Relaxed point defects in KInO2 (Pna21)

Each is one defect in a periodic cell, named by the atoms that it adds and removes. Nearby atoms may have rearranged, and its site needn't be the most stable one. Unless it was free, the lattice is the bulk crystal's, which may come from another functional.

O in place of one K atom (In16K15O33, charge -2, atomic moments summing to 0.9 μB), relaxed in r2SCAN:
64
Lattice="0 0 11.233 -11.2938 0 0 -5.6469 -8.9307 5.6165" pbc="T T T"
O -10.73 -3.075 2.467
O -5.17 -2.855 2.502
O -8.023 -1.604 2.584
O -2.149 -1.57 2.556
In -6.055 -0.921 2.689
In -3.164 -3.319 2.827
In -11.407 -1.174 2.759
In -8.718 -3.464 2.858
O -11.366 -0.729 4.804
O -5.799 -0.664 4.766
O -14.849 -7.315 4.935
O -2.974 -3.806 4.852
O -8.648 -3.744 4.923
O -9.112 -7.374 5.051
O -11.847 -5.943 5.246
K -2.868 -1.117 5.3
K -8.478 -1.034 5.256
O -6.285 -5.941 5.354
K -5.72 -3.295 5.351
In -5.46 -7.807 5.539
K -11.366 -3.342 5.468
In -11.081 -7.841 5.639
In -13.861 -5.693 5.682
In -8.313 -5.621 5.671
O -12.561 -8.126 7.197
O -10.306 -8.483 7.547
O -5.62 -8.25 7.552
O -14.073 -5.177 7.67
O -8.428 -5.244 7.722
O -2.277 -1.482 7.882
O -5.137 -2.942 7.981
O -8.003 -1.512 7.997
O -10.82 -3.012 8.132
K -11.451 -5.842 8.223
K -5.482 -5.643 8.161
In -3.109 -3.282 8.326
In -8.784 -3.354 8.419
In -11.584 -1.118 8.358
In -5.991 -1.122 8.372
K -8.107 -7.763 8.507
O -2.943 -3.622 10.379
O -5.718 -0.777 10.384
O -11.505 -0.735 10.396
O -8.557 -3.645 10.481
O -6.264 -5.992 10.728
O -11.862 -5.887 10.911
O -14.682 -7.377 11.012
O -9.079 -7.388 10.984
K -11.292 -3.299 11.031
In -13.905 -5.506 11.104
K -5.639 -3.339 11.084
In -11.118 -7.77 11.198
In -5.397 -7.789 11.186
In -8.241 -5.536 11.198
K -2.904 -1.03 11.258
K -8.425 -0.915 11.267
O -14.136 -5.127 13.149
O -11.334 -8.175 13.225
O -5.63 -8.172 13.222
O -8.253 -5.256 13.255
K -14.171 -7.792 13.712
K -8.575 -7.843 13.776
K -11.467 -5.597 13.874
K -5.602 -5.601 13.964

O in place of one In atom (In15K16O33, charge +1), loosely relaxed in r2SCAN:
64
Lattice="0 0 11.233 -11.2938 0 0 -5.6469 -8.9307 5.6165" pbc="T T T"
O -2.23 -1.484 2.293
O -10.681 -3.013 2.353
O -5.108 -2.961 2.431
O -7.933 -1.481 2.431
In -11.491 -1.152 2.351
In -8.652 -3.372 2.73
In -3.086 -3.313 2.701
In -5.906 -1.106 2.723
O -11.299 -0.53 4.319
O -8.469 -3.754 4.782
O -2.945 -3.635 4.779
O -5.712 -0.726 4.757
O -12.253 -6.165 5.135
O -9.117 -7.304 5.175
K -11.248 -3.28 5.296
K -5.61 -3.228 5.433
K -8.405 -1.139 5.405
K -2.646 -1.066 5.417
O -15.13 -7.477 5.491
O -5.981 -5.871 5.475
In -11.09 -7.798 5.564
In -8.091 -5.598 5.6
In -14.1 -5.459 5.64
O -5.193 -7.727 5.786
O -5.304 -8.023 7.167
O -11.231 -8.149 7.605
O -8.388 -5.245 7.623
O -14.142 -5.21 7.667
O -10.737 -2.973 8.031
O -5.098 -2.949 8.081
O -7.938 -1.503 8.066
O -2.232 -1.502 8.148
K -11.38 -5.559 8.192
K -5.693 -5.548 8.243
K -8.585 -7.828 8.264
K -14.032 -7.788 8.38
In -8.72 -3.368 8.375
In -5.926 -1.111 8.404
In -3.096 -3.32 8.461
In -11.511 -1.143 8.591
O -8.507 -3.742 10.414
O -5.755 -0.744 10.444
O -2.903 -3.714 10.489
O -11.262 -0.926 10.672
O -11.893 -6.009 10.81
O -9.018 -7.438 10.892
O -6.153 -5.993 10.868
O -14.626 -7.468 10.973
K -11.196 -3.52 10.985
K -5.631 -3.351 11.04
K -8.49 -1.136 11.041
K -2.8 -1.027 10.961
In -5.358 -7.851 11.167
In -11.044 -7.821 11.194
In -13.884 -5.587 11.243
In -8.168 -5.603 11.188
O -5.577 -8.329 13.173
O -11.246 -8.186 13.233
O -8.313 -5.241 13.233
O -14.056 -5.227 13.289
K -8.527 -7.832 13.8
K -14.176 -7.833 13.873
K -5.66 -5.673 13.898
K -11.344 -5.616 13.87

O in place of one In atom (In15K16O33, charge -1), loosely relaxed in r2SCAN:
64
Lattice="0 0 11.233 -11.2938 0 0 -5.6469 -8.9307 5.6165" pbc="T T T"
In -11.605 -1.019 1.976
O -2.336 -1.515 2.237
O -10.761 -2.894 2.35
O -7.883 -1.495 2.424
O -5.104 -3.074 2.552
In -3.036 -3.369 2.701
In -8.762 -3.314 2.743
In -5.847 -1.158 2.731
O -11.44 -0.397 4.092
O -2.691 -3.678 4.745
O -8.499 -3.71 4.783
O -5.592 -0.848 4.792
O -9.237 -7.492 5.115
O -13.395 -7.413 5.183
K -11.181 -2.841 5.301
K -2.687 -1.09 5.333
K -5.578 -3.484 5.403
K -8.248 -1.105 5.383
O -11.215 -5.547 5.537
In -11.276 -7.785 5.56
O -6.521 -6.083 5.617
In -8.794 -5.575 5.623
In -13.349 -5.416 5.602
O -6.121 -7.456 5.693
O -5.861 -7.825 7.137
O -11.219 -8.201 7.636
O -13.936 -5.18 7.58
O -8.563 -5.207 7.671
K -14.308 -7.8 8.05
O -5.041 -2.977 8.01
O -10.782 -2.9 8.144
O -7.897 -1.52 8.053
K -8.519 -7.841 8.176
O -2.249 -1.48 8.188
K -11.285 -5.605 8.316
K -5.847 -5.487 8.277
In -3.035 -3.355 8.41
In -8.778 -3.322 8.417
In -5.885 -1.162 8.459
In -11.572 -1.11 8.819
O -2.933 -3.796 10.445
O -8.454 -3.728 10.443
O -5.694 -0.844 10.488
O -14.682 -7.511 10.826
O -9.012 -7.439 10.878
O -11.897 -6.109 10.899
O -11.34 -1.127 10.889
K -2.927 -1.074 10.944
O -6.164 -6.001 10.995
K -11.18 -3.648 11.031
K -8.527 -1.045 11.031
In -5.407 -7.909 11.129
K -5.611 -3.392 11.131
In -11.017 -7.91 11.201
In -13.904 -5.667 11.199
In -8.186 -5.601 11.22
O -5.573 -8.398 13.177
O -11.231 -8.239 13.243
O -14.038 -5.272 13.241
O -8.449 -5.214 13.25
K -8.545 -7.841 13.826
K -14.181 -7.856 13.883
K -11.315 -5.611 13.9
K -5.773 -5.763 14.027

O in place of one In atom (In15K16O33, charge -3), loosely relaxed in r2SCAN:
64
Lattice="0 0 11.233 -11.2938 0 0 -5.6469 -8.9307 5.6165" pbc="T T T"
O -10.71 -2.987 2.396
O -5.148 -2.971 2.431
O -2.264 -1.577 2.42
O -7.948 -1.517 2.462
In -8.694 -3.396 2.747
In -5.927 -1.093 2.707
In -3.135 -3.402 2.774
In -11.567 -1.198 2.941
O -8.434 -3.744 4.78
O -2.903 -3.727 4.801
O -5.753 -0.711 4.755
O -11.368 -1.031 5.016
O -6.103 -5.568 5.093
O -9.191 -7.365 5.248
O -4.841 -6.381 5.239
O -11.764 -5.74 5.268
O -13.612 -7.726 5.434
K -2.751 -1.117 5.433
In -13.925 -5.671 5.54
K -11.12 -3.421 5.469
K -5.542 -3.174 5.453
K -8.465 -1.111 5.457
In -11.386 -7.748 5.554
In -8.209 -5.632 5.551
O -11.192 -8.159 7.633
O -14.056 -5.213 7.619
O -8.324 -5.191 7.591
K -5.604 -5.668 7.857
O -10.718 -3.002 7.999
O -2.361 -1.547 8.014
K -14.295 -7.844 8.094
K -8.51 -7.843 8.132
O -5.173 -2.971 8.112
O -7.932 -1.457 8.093
K -11.385 -5.577 8.175
In -11.6 -1.117 8.289
In -3.143 -3.378 8.416
In -8.716 -3.335 8.388
In -5.919 -1.074 8.456
O -5.698 -8.109 8.568
O -11.36 -0.885 10.272
O -8.573 -3.729 10.426
O -5.498 -0.752 10.441
O -2.926 -3.743 10.467
In -5.475 -7.893 10.836
O -14.69 -7.495 10.809
O -9.042 -7.415 10.774
O -6.145 -5.911 10.834
O -11.907 -5.967 10.867
K -11.342 -3.37 10.988
K -5.637 -3.318 10.991
K -2.672 -0.993 10.987
In -8.157 -5.604 11.14
K -8.913 -1.136 11.142
In -11.057 -7.796 11.152
In -13.953 -5.65 11.189
O -5.8 -8.22 12.937
O -11.149 -8.203 13.188
O -14.128 -5.289 13.241
O -8.402 -5.255 13.19
K -5.679 -5.686 13.753
K -8.508 -7.845 13.878
K -11.418 -5.62 13.858
K -14.671 -7.886 14.221

O in place of one In atom (In15K16O33, charge -2, atomic moments summing to 0.8 μB), loosely relaxed in r2SCAN:
64
Lattice="0 0 11.233 -11.2938 0 0 -5.6469 -8.9307 5.6165" pbc="T T T"
O -10.806 -2.956 2.411
O -2.291 -1.532 2.401
O -5.108 -3.021 2.545
O -7.935 -1.542 2.453
In -8.793 -3.373 2.745
In -3.063 -3.385 2.754
In -5.918 -1.146 2.782
In -11.585 -1.12 2.893
O -6.747 -5.798 4.771
O -2.758 -3.781 4.786
O -8.684 -3.7 4.795
O -5.754 -0.798 4.842
O -11.515 -0.927 4.973
O -13.399 -7.544 5.233
O -9.16 -7.559 5.268
O -5.567 -6.295 5.282
K -5.665 -3.407 5.368
K -8.491 -1.106 5.42
O -11.264 -5.731 5.497
K -11.288 -3.235 5.535
K -2.836 -1.134 5.478
In -11.261 -7.905 5.573
In -13.447 -5.551 5.593
In -8.933 -5.566 5.59
O -13.905 -5.203 7.591
O -8.48 -5.202 7.589
O -11.242 -8.215 7.665
K -5.784 -5.591 8.011
O -5.058 -3.004 7.973
O -7.885 -1.518 8.012
K -14.261 -7.832 8.056
K -8.48 -7.846 8.115
O -10.777 -2.978 8.051
O -2.284 -1.497 8.079
K -11.27 -5.625 8.369
In -3.043 -3.361 8.389
In -8.775 -3.323 8.386
In -5.869 -1.157 8.403
In -11.524 -1.039 8.373
O -5.597 -8.048 8.531
O -11.189 -0.806 10.348
O -2.889 -3.753 10.435
O -8.572 -3.71 10.417
O -5.645 -0.895 10.434
O -9.063 -7.432 10.748
In -5.457 -7.845 10.824
O -14.661 -7.467 10.789
O -6.215 -5.909 10.831
O -11.844 -5.983 10.977
K -11.288 -3.319 11.004
K -8.642 -1.067 11.044
K -2.546 -1.041 10.972
In -8.235 -5.598 11.136
K -5.583 -3.374 11.055
In -11.05 -7.854 11.205
In -13.89 -5.639 11.186
O -5.636 -8.198 12.961
O -11.124 -8.226 13.248
O -14.089 -5.271 13.237
O -8.505 -5.233 13.179
K -5.666 -5.684 13.638
K -11.373 -5.622 13.832
K -8.411 -7.792 13.927
K -14.414 -7.885 13.98

O in place of one In atom (In15K16O33, charge +2, atomic moments summing to 0.8 μB), loosely relaxed in r2SCAN:
64
Lattice="0 0 11.233 -11.2938 0 0 -5.6469 -8.9307 5.6165" pbc="T T T"
O -10.66 -2.943 2.336
O -2.238 -1.467 2.274
O -7.923 -1.461 2.447
In -11.512 -1.103 2.447
O -5.119 -2.971 2.48
In -8.638 -3.344 2.722
In -3.088 -3.309 2.698
In -5.892 -1.097 2.748
O -11.333 -0.583 4.42
O -8.396 -3.765 4.782
O -2.919 -3.652 4.762
O -5.677 -0.737 4.784
O -12.16 -6.12 5.126
O -9.085 -7.37 5.201
K -11.283 -3.307 5.27
O -15.21 -7.382 5.417
K -5.599 -3.285 5.415
K -8.385 -1.119 5.398
K -2.729 -1.071 5.368
In -11.1 -7.822 5.558
In -8.271 -5.591 5.619
In -14.037 -5.471 5.626
O -5.869 -6.146 5.673
O -5.332 -7.473 5.793
O -5.423 -7.938 7.217
O -11.229 -8.153 7.599
O -14.124 -5.215 7.648
O -8.334 -5.229 7.627
O -10.718 -3.024 8.022
O -2.233 -1.523 8.042
O -5.12 -2.944 8.055
O -7.972 -1.484 8.073
K -11.4 -5.584 8.234
K -14.092 -7.791 8.326
K -8.606 -7.817 8.27
In -11.514 -1.184 8.326
K -5.69 -5.485 8.386
In -8.688 -3.359 8.405
In -3.116 -3.328 8.421
In -5.944 -1.106 8.383
O -8.512 -3.722 10.443
O -5.768 -0.751 10.429
O -2.907 -3.702 10.45
O -11.299 -0.94 10.505
O -14.638 -7.446 10.924
O -9.018 -7.423 10.906
O -11.866 -5.973 10.863
K -2.837 -1.062 10.929
O -6.166 -5.951 10.959
K -11.234 -3.475 10.974
K -5.634 -3.32 11.077
K -8.506 -1.093 11.052
In -11.049 -7.813 11.203
In -5.363 -7.806 11.164
In -13.881 -5.573 11.216
In -8.198 -5.588 11.232
O -5.565 -8.261 13.187
O -11.265 -8.174 13.243
O -14.068 -5.206 13.261
O -8.345 -5.234 13.283
K -14.155 -7.8 13.838
K -8.557 -7.847 13.785
K -11.351 -5.573 13.807
K -5.647 -5.666 13.863

K in place of one O atom (In16K17O31, charge +1), relaxed in r2SCAN:
64
Lattice="0 0 11.233 -11.2938 0 0 -5.6469 -8.9307 5.6165" pbc="T T T"
O -10.709 -2.931 2.439
O -7.753 -1.515 2.392
O -4.983 -3.149 2.466
O -2.264 -1.516 2.486
In -11.505 -1.008 2.525
In -8.682 -3.308 2.711
In -5.695 -1.268 2.681
In -2.94 -3.414 2.798
O -11.327 -0.609 4.599
O -8.454 -3.764 4.731
O -5.738 -0.731 4.709
O -2.881 -3.79 4.849
O -9.048 -7.463 5.078
O -11.889 -6.059 5.274
K -11.294 -3.311 5.262
O -14.83 -7.472 5.397
K -5.585 -3.345 5.359
K -2.737 -1.168 5.381
K -8.455 -1.15 5.361
In -11.03 -7.897 5.5
In -8.321 -5.628 5.549
In -13.901 -5.664 5.622
O -6.277 -6.106 5.748
In -5.49 -8.038 5.903
O -10.971 -8.334 7.532
O -8.84 -5.157 7.501
O -13.976 -5.258 7.669
O -10.997 -2.905 7.93
O -4.985 -2.893 7.92
O -7.94 -1.576 7.981
K -11.342 -5.568 8.074
O -2.395 -1.445 8.091
K -6.452 -4.846 8.203
K -8.533 -7.788 8.311
In -9.028 -3.266 8.316
In -3.02 -3.365 8.381
In -5.924 -1.153 8.367
In -11.698 -1.052 8.426
K -4.5 -6.735 8.62
K -13.226 -7.861 8.686
O -8.58 -3.755 10.293
O -2.924 -3.778 10.434
O -11.377 -0.838 10.429
O -5.765 -0.846 10.414
O -6.282 -6.062 10.537
O -11.889 -6.113 10.671
O -14.752 -7.405 10.929
O -8.99 -7.472 10.97
K -2.853 -1.156 11.048
K -8.442 -1.146 11.048
In -8.231 -5.582 11.145
K -11.294 -3.43 11.053
K -5.586 -3.439 11.111
In -11.001 -7.872 11.241
In -5.485 -7.813 11.29
In -13.814 -5.607 11.267
O -8.27 -5.167 13.169
O -11.318 -8.186 13.26
O -5.692 -8.108 13.292
O -13.835 -5.277 13.3
K -8.566 -7.798 13.749
K -14.202 -7.864 13.936
K -11.218 -5.611 13.931
K -5.717 -5.652 14.23

K in place of one O atom (In16K17O31, charge +3), loosely relaxed in r2SCAN:
64
Lattice="0 0 11.233 -11.2938 0 0 -5.6469 -8.9307 5.6165" pbc="T T T"
K -10.775 -0.559 1.718
O -5.196 -2.829 2.365
O -2.127 -1.457 2.433
O -8.107 -1.386 2.372
In -3.21 -3.252 2.476
In -6.068 -1.018 2.7
In -8.732 -3.302 2.813
O -10.791 -2.918 2.876
In -12.237 -2.057 4.013
O -2.502 -3.461 4.548
O -5.835 -0.685 4.734
O -8.22 -3.712 4.777
O -11.785 -5.931 5.092
O -14.578 -7.285 5.181
O -8.955 -7.391 5.306
O -6.033 -5.958 5.264
K -5.57 -3.305 5.312
In -13.742 -5.407 5.439
In -10.996 -7.763 5.514
K -8.416 -1.113 5.454
In -8.051 -5.597 5.57
O -11.579 -0.938 5.632
K -10.633 -3.763 5.853
K -3.3 -1.078 5.857
O -11.32 -8.102 7.546
O -13.935 -5.043 7.465
O -8.367 -5.171 7.591
O -5.022 -2.938 7.937
K -5.641 -5.514 8.149
O -7.883 -1.48 8.097
K -8.692 -7.83 8.228
K -13.895 -7.559 8.208
O -10.695 -3.012 8.295
O -2.274 -1.426 8.257
In -11.53 -1.172 8.285
K -11.274 -5.577 8.357
In -5.849 -1.124 8.371
In -8.64 -3.335 8.476
In -3.044 -3.309 8.462
O -11.24 -0.687 10.395
O -5.608 -0.719 10.392
O -8.486 -3.677 10.506
O -3.005 -3.703 10.507
O -14.833 -7.476 10.788
O -9.131 -7.399 10.819
O -6.275 -6.059 10.898
O -12.026 -5.951 10.889
K -8.268 -1.015 10.893
K -5.696 -3.325 10.952
K -2.737 -1.036 10.976
K -11.259 -3.351 11.064
In -11.146 -7.765 11.153
In -14.042 -5.611 11.194
In -8.293 -5.584 11.195
In -5.46 -7.83 11.459
O -11.176 -8.205 13.18
O -14.287 -5.21 13.228
O -8.547 -5.162 13.222
O -5.454 -8.036 13.592
K -11.346 -5.538 13.742
K -5.875 -5.309 13.676
K -13.847 -7.76 13.774
K -8.6 -7.746 13.897
In -5.206 -7.641 15.777

K in place of one O atom (In16K17O31, charge +2, atomic moments summing to 0.6 μB), relaxed in r2SCAN:
64
Lattice="0 0 11.233 -11.2938 0 0 -5.6469 -8.9307 5.6165" pbc="T T T"
O -4.994 -3.095 2.449
O -10.698 -3.012 2.425
O -7.787 -1.488 2.404
O -2.285 -1.519 2.466
In -11.547 -1.17 2.619
In -8.654 -3.315 2.709
In -5.724 -1.228 2.685
In -2.972 -3.424 2.791
O -11.348 -0.609 4.63
O -8.464 -3.727 4.739
O -5.737 -0.72 4.713
O -2.845 -3.78 4.837
O -8.977 -7.464 5.117
O -14.813 -7.449 5.34
O -11.852 -6.045 5.284
K -11.261 -3.326 5.341
K -5.584 -3.333 5.348
In -5.524 -7.842 5.403
K -2.796 -1.174 5.411
K -8.41 -1.138 5.378
In -10.986 -7.883 5.506
In -8.356 -5.583 5.547
In -13.861 -5.643 5.625
O -6.272 -6.013 5.736
O -10.968 -8.304 7.537
O -8.804 -5.149 7.517
O -14.031 -5.31 7.676
O -4.987 -2.883 7.892
O -7.934 -1.56 8.012
K -11.321 -5.576 8.105
O -10.973 -2.938 8.052
O -2.394 -1.474 8.111
K -8.53 -7.792 8.319
K -6.395 -4.862 8.263
In -8.977 -3.268 8.349
In -3.047 -3.401 8.38
In -5.91 -1.147 8.372
K -4.584 -6.958 8.493
In -11.713 -1.1 8.457
K -13.215 -7.811 8.711
O -8.527 -3.754 10.323
O -2.937 -3.776 10.429
O -5.74 -0.824 10.416
O -11.451 -0.825 10.521
O -6.259 -6.088 10.597
O -11.913 -6.106 10.695
O -14.767 -7.426 10.904
O -8.995 -7.47 10.976
K -11.284 -3.468 11.025
K -5.6 -3.415 11.1
K -2.908 -1.187 11.059
K -8.417 -1.127 11.059
In -11.007 -7.861 11.244
In -13.857 -5.613 11.24
In -8.221 -5.592 11.164
In -5.466 -7.825 11.359
O -8.254 -5.179 13.19
O -11.314 -8.182 13.263
O -13.919 -5.284 13.278
O -5.639 -8.136 13.398
K -8.599 -7.809 13.759
K -14.115 -7.86 13.887
K -11.27 -5.613 13.907
K -5.704 -5.554 14.033

K in place of one In atom (In15K17O32, charge -2), relaxed in r2SCAN:
64
Lattice="0 0 11.233 -11.2938 0 0 -5.6469 -8.9307 5.6165" pbc="T T T"
O -5.091 -2.987 2.427
O -10.797 -2.945 2.416
O -7.937 -1.525 2.398
O -2.277 -1.485 2.419
In -8.78 -3.356 2.749
In -3.063 -3.346 2.738
In -5.918 -1.138 2.716
In -11.575 -1.124 2.947
O -8.638 -3.67 4.782
O -2.887 -3.726 4.779
O -5.763 -0.754 4.767
O -11.487 -0.919 5.02
O -9.21 -7.449 5.237
O -6.344 -5.782 5.164
O -13.709 -7.561 5.29
O -11.557 -5.741 5.342
K -5.629 -3.345 5.374
K -8.468 -1.114 5.42
In -11.315 -7.793 5.529
In -8.329 -5.604 5.505
In -13.621 -5.538 5.544
K -11.183 -3.312 5.483
K -2.841 -1.126 5.46
K -5.044 -7.749 5.877
O -11.277 -8.193 7.612
O -14.034 -5.2 7.573
O -8.498 -5.218 7.585
O -10.798 -2.985 8.029
O -5.081 -2.957 8.027
O -7.921 -1.521 8.025
K -8.575 -7.823 8.111
K -5.812 -5.503 8.089
O -2.316 -1.478 8.063
K -11.27 -5.598 8.199
K -14.045 -7.786 8.259
In -8.79 -3.349 8.344
In -11.546 -1.063 8.322
In -3.061 -3.345 8.371
In -5.91 -1.122 8.391
O -5.5 -8.061 8.495
O -11.269 -0.901 10.32
O -8.566 -3.741 10.38
O -2.91 -3.722 10.423
O -5.702 -0.802 10.422
O -9.057 -7.439 10.784
O -11.866 -5.974 10.836
O -6.199 -5.916 10.835
In -5.434 -7.839 10.89
O -14.646 -7.451 10.889
K -11.285 -3.36 11
K -5.596 -3.354 11.014
K -8.526 -1.186 10.977
K -2.685 -1.033 10.957
In -8.219 -5.604 11.138
In -11.069 -7.824 11.153
In -13.884 -5.594 11.185
O -5.619 -8.171 13.023
O -11.235 -8.197 13.195
O -14.001 -5.22 13.235
O -8.488 -5.217 13.173
K -14.28 -7.852 13.814
K -5.76 -5.642 13.814
K -8.497 -7.799 13.886
K -11.305 -5.6 13.859

In in place of one O atom (In17K16O31, charge +1), loosely relaxed in r2SCAN:
64
Lattice="0 0 11.233 -11.2938 0 0 -5.6469 -8.9307 5.6165" pbc="T T T"
O -4.747 -2.669 2.113
O -1.957 -1.269 2.357
O -7.884 -1.59 2.483
In -2.802 -3.156 2.691
In -5.894 -1.104 2.715
In -8.805 -3.364 2.932
O -10.834 -2.928 2.853
In -11.259 -0.956 3.434
O -2.811 -3.636 4.716
O -5.626 -0.731 4.753
O -6.161 -5.824 4.859
O -14.605 -7.418 5.011
O -8.508 -3.765 4.955
O -11.79 -6.013 5.142
In -13.813 -5.56 5.369
K -5.537 -3.334 5.408
O -8.885 -7.597 5.515
K -8.322 -1.151 5.468
K -2.871 -1.119 5.498
In -11.009 -7.835 5.576
In -8.092 -5.653 5.628
K -11.161 -3.528 5.563
O -11.455 -0.921 5.826
In -6.725 -8.643 6.594
O -14.097 -5.265 7.412
O -11.424 -8.125 7.59
O -8.284 -5.272 7.67
O -5.129 -3.039 8.061
O -7.93 -1.536 8.091
O -2.374 -1.521 8.087
In -11.609 -1.176 8.089
K -14.129 -7.831 8.184
In -3.084 -3.427 8.243
O -10.758 -3.033 8.234
K -5.624 -5.688 8.28
K -11.496 -5.551 8.255
In -8.718 -3.402 8.407
In -5.906 -1.176 8.377
K -8.95 -7.722 8.509
O -2.913 -3.864 10.262
O -11.595 -0.644 10.31
O -5.747 -0.754 10.411
O -8.522 -3.727 10.462
O -11.795 -5.961 10.907
K -5.683 -3.386 10.884
K -3.193 -1.415 10.858
O -14.621 -7.468 10.981
O -6.194 -5.999 10.986
K -8.421 -1.102 11.042
O -9.003 -7.44 11.079
K -11.248 -3.256 11.07
In -11.036 -7.825 11.245
In -13.825 -5.597 11.218
In -8.226 -5.57 11.278
In -5.344 -7.82 11.379
O -13.933 -5.085 13.231
O -11.2 -8.234 13.265
O -8.439 -5.18 13.307
O -5.434 -7.998 13.573
K -5.636 -5.145 13.569
K -13.871 -7.788 13.704
K -11.269 -5.562 13.785
K -8.516 -7.802 13.921
In -5.256 -7.594 15.646

In in place of one O atom (In17K16O31, charge +3), loosely relaxed in r2SCAN:
64
Lattice="0 0 11.233 -11.2938 0 0 -5.6469 -8.9307 5.6165" pbc="T T T"
In -10.056 -0.224 1.352
O -8.197 -1.312 2.072
O -5.193 -2.848 2.38
O -10.865 -2.837 2.495
In -6.041 -1.031 2.584
In -8.84 -3.257 2.672
O -2.435 -1.421 2.796
In -3.217 -3.322 2.923
In -11.772 -1.142 3.269
O -6.079 -0.603 4.611
O -8.57 -3.637 4.69
O -3.048 -3.79 4.941
O -12.057 -6.131 5.008
O -6.171 -5.846 5.041
O -8.958 -7.384 5.175
O -11.511 -0.776 5.295
In -10.98 -7.809 5.433
In -8.21 -5.51 5.428
K -5.742 -3.213 5.37
K -11.305 -3.54 5.48
K -8.571 -1.132 5.513
O -14.895 -7.594 5.622
K -2.986 -1.158 5.618
In -13.95 -5.663 5.682
O -11.267 -8.118 7.467
O -8.287 -5.218 7.48
O -13.929 -5.254 7.702
O -10.628 -2.995 8.029
O -5.003 -3.037 7.964
O -7.774 -1.531 8.004
K -5.625 -5.643 8.098
K -8.684 -7.771 8.183
O -2.216 -1.492 8.24
K -11.208 -5.555 8.252
In -8.59 -3.381 8.295
In -5.732 -1.169 8.289
In -3.017 -3.385 8.439
In -11.496 -1.244 8.426
K -13.6 -7.556 8.817
O -8.517 -3.735 10.34
O -5.477 -0.785 10.32
O -2.895 -3.691 10.488
K -8.033 -1.178 10.617
O -11.101 -0.732 10.608
O -9.094 -7.433 10.804
O -11.996 -5.994 10.821
O -6.249 -6.03 10.927
K -5.566 -3.389 10.924
K -11.223 -3.434 11.041
In -11.104 -7.808 11.141
In -8.28 -5.591 11.135
O -14.738 -7.426 11.196
K -2.763 -1.131 11.17
In -13.956 -5.519 11.336
In -5.431 -7.785 11.51
O -11.164 -8.213 13.168
O -8.537 -5.131 13.156
O -14.176 -5.164 13.36
K -5.859 -5.291 13.617
O -5.53 -8.11 13.699
K -8.585 -7.786 13.778
K -11.361 -5.538 13.758
K -13.842 -7.764 13.851
In -5.451 -7.628 15.802

In in place of one O atom (In17K16O31, charge -1), loosely relaxed in r2SCAN:
64
Lattice="0 0 11.233 -11.2938 0 0 -5.6469 -8.9307 5.6165" pbc="T T T"
O -7.754 -1.672 2.125
O -5.024 -3.013 2.524
O -10.728 -2.881 2.532
O -2.264 -1.409 2.509
In -8.72 -3.357 2.693
In -5.876 -1.165 2.872
In -11.54 -1.029 2.872
In -3.027 -3.236 2.983
O -8.592 -3.74 4.743
O -5.759 -0.879 4.916
O -11.551 -0.76 4.923
O -14.756 -7.306 5.023
O -9.075 -7.412 5.059
O -2.938 -3.609 5.053
O -6.255 -5.927 5.191
In -5.452 -7.772 5.436
K -11.335 -3.381 5.358
O -11.898 -6.018 5.471
In -8.273 -5.595 5.501
K -5.627 -3.397 5.54
K -2.903 -1.06 5.494
In -11.019 -7.869 5.588
In -13.913 -5.533 5.605
K -8.607 -1.372 5.553
K -13.95 -8.151 7.32
O -5.514 -8.222 7.469
O -8.464 -5.26 7.541
O -11.085 -8.282 7.616
O -14.14 -5.363 7.736
O -10.757 -2.96 7.941
O -2.321 -1.55 8.039
O -7.893 -1.583 8.055
O -5.075 -3.054 8.217
In -11.596 -1.111 8.226
K -8.485 -7.781 8.308
K -5.758 -5.657 8.252
K -11.38 -5.629 8.332
In -8.77 -3.416 8.354
In -5.861 -1.167 8.358
In -3.035 -3.425 8.502
In -14.148 -7.351 10.164
O -11.369 -0.673 10.25
O -8.636 -3.72 10.389
O -5.781 -0.769 10.409
O -2.551 -3.491 10.524
K -8.47 -1.164 10.73
O -9.221 -7.554 10.807
O -6.604 -6.03 10.804
In -11.272 -7.777 11.142
In -5.456 -7.708 11.101
K -5.739 -3.429 11.096
K -11.147 -3.057 11.113
K -2.745 -1.021 11.086
In -8.653 -5.623 11.19
O -11.259 -5.618 11.301
In -13.431 -5.238 11.572
O -11.309 -8.219 13.224
O -5.559 -8.153 13.163
O -8.451 -5.257 13.25
O -13.657 -5.063 13.635
K -8.541 -7.866 13.688
K -14.121 -7.769 13.79
K -5.765 -5.569 13.755
K -11.093 -5.652 14.067

In in place of one O atom (In17K16O31, charge +2, atomic moments summing to 0.7 μB), relaxed in r2SCAN:
64
Lattice="0 0 11.233 -11.2938 0 0 -5.6469 -8.9307 5.6165" pbc="T T T"
O -4.815 -2.705 2.158
O -2.013 -1.292 2.338
O -7.921 -1.554 2.518
In -2.864 -3.194 2.677
In -5.917 -1.101 2.746
O -10.819 -2.929 2.824
In -8.786 -3.361 2.921
In -11.357 -1.015 3.35
O -2.76 -3.656 4.698
O -5.629 -0.739 4.78
O -8.486 -3.77 4.942
O -14.546 -7.423 4.99
O -6.158 -5.916 4.996
O -11.697 -6.017 5.167
In -13.735 -5.571 5.365
K -5.52 -3.361 5.404
K -8.326 -1.147 5.466
K -2.903 -1.134 5.479
In -10.967 -7.86 5.609
O -8.789 -7.654 5.627
K -11.148 -3.5 5.554
O -11.455 -0.839 5.584
In -8.122 -5.642 5.656
In -6.806 -8.623 6.592
O -14.064 -5.264 7.391
O -11.424 -8.13 7.608
O -8.314 -5.263 7.69
O -5.106 -3.022 8.044
O -2.349 -1.518 8.043
O -7.924 -1.524 8.106
In -11.618 -1.163 8.112
K -14.124 -7.81 8.162
In -3.07 -3.431 8.217
O -10.748 -2.986 8.203
K -5.626 -5.647 8.26
K -11.471 -5.536 8.261
In -8.708 -3.384 8.424
In -5.897 -1.17 8.375
K -8.981 -7.705 8.554
O -2.891 -3.871 10.23
O -5.703 -0.755 10.41
O -0.366 -0.58 10.361
O -8.548 -3.717 10.478
K -3.189 -1.451 10.828
O -14.665 -7.464 10.909
O -11.794 -5.971 10.906
K -5.672 -3.389 10.89
O -6.217 -5.974 10.982
O -8.991 -7.448 11.115
K -11.259 -3.249 11.076
K -8.37 -1.102 11.061
In -13.823 -5.608 11.184
In -11.029 -7.829 11.261
In -8.255 -5.561 11.287
In -5.356 -7.755 11.413
O -13.978 -5.111 13.199
O -11.198 -8.221 13.282
O -8.441 -5.187 13.324
O -5.426 -8.038 13.567
K -5.694 -5.159 13.625
K -13.847 -7.788 13.67
K -11.283 -5.555 13.78
K -8.542 -7.806 13.94
In -5.189 -7.602 15.648
